Relaxed point defects in N3Ti4Al2 (P-3m1)

Each is one defect in a periodic cell, named by the atoms that it adds and removes. Nearby atoms may have rearranged, and its site needn't be the most stable one. Unless it was free, the lattice is the bulk crystal's, which may come from another functional.

One Al vacancy (Al23N36Ti48), relaxed in r2SCAN:
107
Lattice="-8.9217 -5.1509 0 8.9217 -5.1509 0 0 0 14.0325" pbc="T T T"
N 0 -10.301 0
N -1.486 -7.727 0
N 1.486 -7.727 0
N -5.945 -5.153 0
N -2.973 -5.152 0
N 2.973 -5.152 0
N 5.945 -5.153 0
N 0 -5.148 0
N -4.462 -2.576 0
N -1.487 -2.574 0
N 1.487 -2.574 0
N 4.462 -2.576 0
Ti 0 -8.585 1.258
Ti -7.43 -6.005 1.259
Ti -4.457 -6.011 1.259
Ti -1.48 -6.007 1.259
Ti 1.48 -6.007 1.259
Ti 4.457 -6.011 1.259
Ti 7.43 -6.005 1.259
Ti -5.949 -3.441 1.259
Ti -2.974 -3.434 1.253
Ti 0 -3.43 1.259
Ti 2.974 -3.434 1.253
Ti 5.949 -3.441 1.259
N -5.945 -6.868 2.472
N -2.957 -6.878 2.484
N 0 -6.866 2.473
N 2.957 -6.878 2.484
N 5.945 -6.868 2.472
N -7.433 -4.293 2.473
N -4.46 -4.295 2.472
N -1.485 -4.29 2.472
N 1.485 -4.29 2.472
N 4.46 -4.295 2.472
N 7.433 -4.293 2.473
N 0 -1.697 2.484
Ti 0 -10.296 3.606
Ti -1.482 -7.729 3.606
Ti 1.482 -7.729 3.606
Ti -5.946 -5.152 3.624
Ti 5.946 -5.152 3.624
Ti -2.971 -5.149 3.613
Ti 0 -5.149 3.624
Ti 2.971 -5.149 3.613
Ti -4.46 -2.579 3.613
Ti -1.49 -2.575 3.613
Ti 1.49 -2.575 3.613
Ti 4.46 -2.579 3.613
Al -2.974 -3.434 5.848
Al 2.974 -3.434 5.848
Al -7.344 -6.049 5.871
Al -4.425 -6.03 5.852
Al 4.425 -6.03 5.852
Al 7.344 -6.049 5.871
Al -1.476 -5.911 5.871
Al 1.476 -5.911 5.871
Al -5.868 -3.493 5.871
Al 5.868 -3.493 5.871
Al 0 -3.393 5.852
Al -5.93 -6.875 8.175
Al -2.94 -6.888 8.164
Al 2.94 -6.888 8.164
Al 5.93 -6.875 8.175
Al 0 -6.777 8.193
Al -7.356 -4.338 8.193
Al -4.446 -4.305 8.175
Al -1.484 -4.273 8.175
Al 1.484 -4.273 8.175
Al 4.446 -4.305 8.175
Al 7.356 -4.338 8.193
Al 0 -1.678 8.164
Ti 0 -10.3 10.41
Ti -1.485 -7.727 10.41
Ti 1.485 -7.727 10.41
Ti -5.941 -5.155 10.425
Ti -2.97 -5.154 10.416
Ti 2.97 -5.154 10.416
Ti 5.941 -5.155 10.425
Ti 0 -5.143 10.425
Ti -4.465 -2.578 10.416
Ti -1.487 -2.571 10.416
Ti 1.487 -2.571 10.416
Ti 4.465 -2.578 10.416
N -2.971 -8.585 11.56
N 0 -8.585 11.551
N 2.971 -8.585 11.56
N -7.436 -6.007 11.56
N -4.456 -6.012 11.559
N -1.486 -6.012 11.56
N 1.486 -6.012 11.56
N 4.456 -6.012 11.559
N 7.436 -6.007 11.56
N -2.974 -3.434 11.554
N 0 -3.428 11.559
N 2.974 -3.434 11.554
Ti -1.485 -9.442 12.772
Ti 1.485 -9.442 12.772
Ti -2.975 -6.867 12.777
Ti 0 -6.87 12.772
Ti 2.975 -6.867 12.777
Ti -4.46 -4.292 12.776
Ti -1.488 -4.292 12.776
Ti 1.488 -4.292 12.776
Ti 4.46 -4.292 12.776
Ti -2.974 -1.718 12.776
Ti 0 -1.718 12.777
Ti 2.974 -1.718 12.776
